Relaxed crystal structures

LuBr3 (R-3), relaxed in optB86b-vdW:
{"group": "R-3", "cell": {"a": 6.891, "c": 18.991}, "sites": [["Lu", "6c", 0, 0, 0.1664], ["Br", "18f", 0.0145, 0.3341, 0.9163]]}

YI3 (R-3), relaxed in HSE06+D3:
{"group": "R-3", "cell": {"a": 7.36, "c": 20.302}, "sites": [["Y", "6c", 0, 0, 0.1664], ["I", "18f", 0.003, 0.3341, 0.919]]}

AlBr3 (R-3), relaxed in HSE06+D3:
{"group": "R-3", "cell": {"a": 6.268, "c": 18.333}, "sites": [["Al", "6c", 0, 0, 0.1665], ["Br", "18f", 0.0195, 0.3339, 0.9112]]}

ScI3 (R-3), relaxed in HSE06+D3:
{"group": "R-3", "cell": {"a": 7.044, "c": 19.894}, "sites": [["Sc", "6c", 0, 0, 0.1663], ["I", "18f", 0.0075, 0.3342, 0.9167]]}

AlI3 (R-3), relaxed in HSE06+D3:
{"group": "R-3", "cell": {"a": 6.817, "c": 19.716}, "sites": [["Al", "6c", 0, 0, 0.1664], ["I", "18f", 0.0153, 0.3346, 0.9131]]}
